Relaxed point defects in HoTcAl (Imma)

Each is one defect in a periodic cell, named by the atoms that it adds and removes. Nearby atoms may have rearranged, and its site needn't be the most stable one. Unless it was free, the lattice is the bulk crystal's, which may come from another functional.

One Ho vacancy (Al16Ho15Tc16), relaxed in PBEsol:
47
Lattice="10.5781 0 0 -5.289 5.5156 -7.448 5.289 5.5156 7.448" pbc="T T T"
Tc -1.311 6.894 -5.565
Tc 1.311 6.894 -5.565
Ho 0 4.137 -4.582
Ho 5.289 4.375 -4.435
Al -2.632 5.521 -3.716
Al 2.632 5.521 -3.716
Al -2.632 8.268 -3.716
Al 2.632 8.268 -3.716
Ho 0 6.894 -2.833
Tc -1.323 4.137 -1.867
Tc 1.323 4.137 -1.867
Tc 3.939 4.076 -1.827
Tc 6.639 4.076 -1.827
Ho 2.654 1.379 -0.878
Ho 7.924 1.379 -0.878
Ho 2.752 6.894 -0.939
Ho 7.826 6.894 -0.939
Al 5.289 0.018 0.015
Al 0 2.75 -0.013
Al 5.289 2.739 0.015
Al 5.289 5.483 -0.009
Al 10.578 5.517 0.017
Al 5.289 8.306 -0.009
Al 10.578 8.272 0.017
Ho 2.623 4.14 0.867
Ho 7.955 4.14 0.867
Ho 2.623 9.649 0.867
Ho 7.955 9.649 0.867
Tc 1.345 1.379 1.834
Tc 9.233 1.379 1.834
Tc 1.352 6.894 1.834
Tc 3.949 6.894 1.822
Tc 6.629 6.894 1.822
Tc 9.226 6.894 1.834
Ho 5.289 4.136 2.866
Ho 10.578 3.898 3.013
Al 2.637 5.516 3.711
Al 7.941 5.516 3.711
Al 2.637 8.273 3.711
Al 7.941 8.273 3.711
Ho 10.578 6.894 4.539
Ho 5.289 6.894 4.56
Tc 3.966 4.136 5.581
Tc 6.612 4.136 5.581
Tc 9.228 4.197 5.621
Tc 11.928 4.197 5.621
Al 5.289 5.524 7.435

One Tc vacancy (Al16Ho16Tc15), relaxed in PBEsol:
47
Lattice="10.5781 0 0 -5.289 5.5156 -7.448 5.289 5.5156 7.448" pbc="T T T"
Al 5.261 5.526 -7.409
Tc -1.176 6.894 -5.527
Ho -0.005 4.119 -4.574
Ho 5.257 4.086 -4.58
Al -2.617 5.526 -3.763
Al -2.646 2.763 -3.729
Al 2.628 5.497 -3.706
Ho 5.269 6.894 -2.898
Ho -0.018 6.894 -2.848
Tc -1.322 4.137 -1.862
Tc 3.967 4.137 -1.862
Tc 6.616 4.165 -1.895
Tc 6.616 9.624 -1.895
Tc 1.318 4.108 -1.829
Ho 7.952 1.379 -0.876
Ho 2.643 6.894 -0.869
Ho 7.929 6.894 -0.903
Ho 2.665 1.379 -0.826
Al 10.55 2.748 0.039
Al 5.305 2.777 -0.018
Al 5.298 5.53 -0.017
Al 10.58 5.51 0.005
Al 5.298 8.259 -0.017
Al 10.58 8.279 0.005
Al 5.305 11.012 -0.018
Ho 2.677 4.187 0.856
Ho 7.939 4.154 0.85
Ho 2.677 9.602 0.856
Ho 7.939 9.635 0.85
Tc 9.11 1.379 1.803
Tc 6.611 1.379 1.862
Tc 1.322 6.894 1.862
Tc 3.968 6.894 1.861
Tc 6.611 6.894 1.862
Tc 9.254 6.894 1.863
Ho 5.284 4.154 2.874
Ho 10.546 4.187 2.868
Al 2.672 2.748 3.685
Al 7.917 2.777 3.742
Al 2.643 5.51 3.719
Al 7.924 5.53 3.741
Al 7.924 8.259 3.741
Ho 5.293 6.894 4.627
Ho 10.58 6.894 4.593
Tc 3.967 4.137 5.586
Tc 9.256 4.137 5.586
Tc 6.607 4.165 5.619

One Al vacancy (Al15Ho16Tc16), relaxed in PBEsol:
47
Lattice="10.5781 0 0 -5.289 5.5156 -7.448 5.289 5.5156 7.448" pbc="T T T"
Ho 0 4.121 -4.605
Ho 5.289 4.17 -4.575
Al -2.645 2.758 -3.724
Al 2.645 2.758 -3.724
Al 2.651 5.508 -3.721
Al 7.927 5.508 -3.721
Ho 0 6.884 -2.909
Ho 5.289 6.916 -2.834
Tc -1.305 4.124 -1.862
Tc 1.305 4.124 -1.862
Tc 3.967 4.127 -1.858
Tc 6.611 4.127 -1.858
Tc -1.243 9.602 -1.918
Tc 1.243 9.602 -1.918
Ho 2.635 6.899 -0.857
Ho 7.943 6.899 -0.857
Ho 2.599 1.368 -0.837
Ho 7.979 1.368 -0.837
Al 5.289 0 0
Al 5.289 2.737 0.009
Al 10.578 2.751 0.01
Al 0 5.516 0
Al 5.289 5.516 0
Al 0 8.281 -0.01
Al 5.289 8.294 -0.009
Ho 2.599 9.664 0.837
Ho 7.979 9.664 0.837
Ho 2.635 4.132 0.857
Ho 7.943 4.132 0.857
Tc 3.911 1.357 1.834
Tc 6.667 1.357 1.834
Tc 9.335 1.429 1.918
Tc 11.821 1.429 1.918
Tc 3.967 6.904 1.858
Tc 6.611 6.904 1.858
Tc 9.273 6.908 1.862
Tc 11.883 6.908 1.862
Ho 5.289 4.115 2.834
Ho 10.578 4.148 2.909
Al 2.645 2.758 3.724
Al 7.934 2.758 3.724
Al 2.651 5.524 3.721
Al 7.927 5.524 3.721
Ho 5.289 6.861 4.575
Ho 10.578 6.91 4.605
Tc 9.2 4.159 5.614
Tc 11.956 4.159 5.614
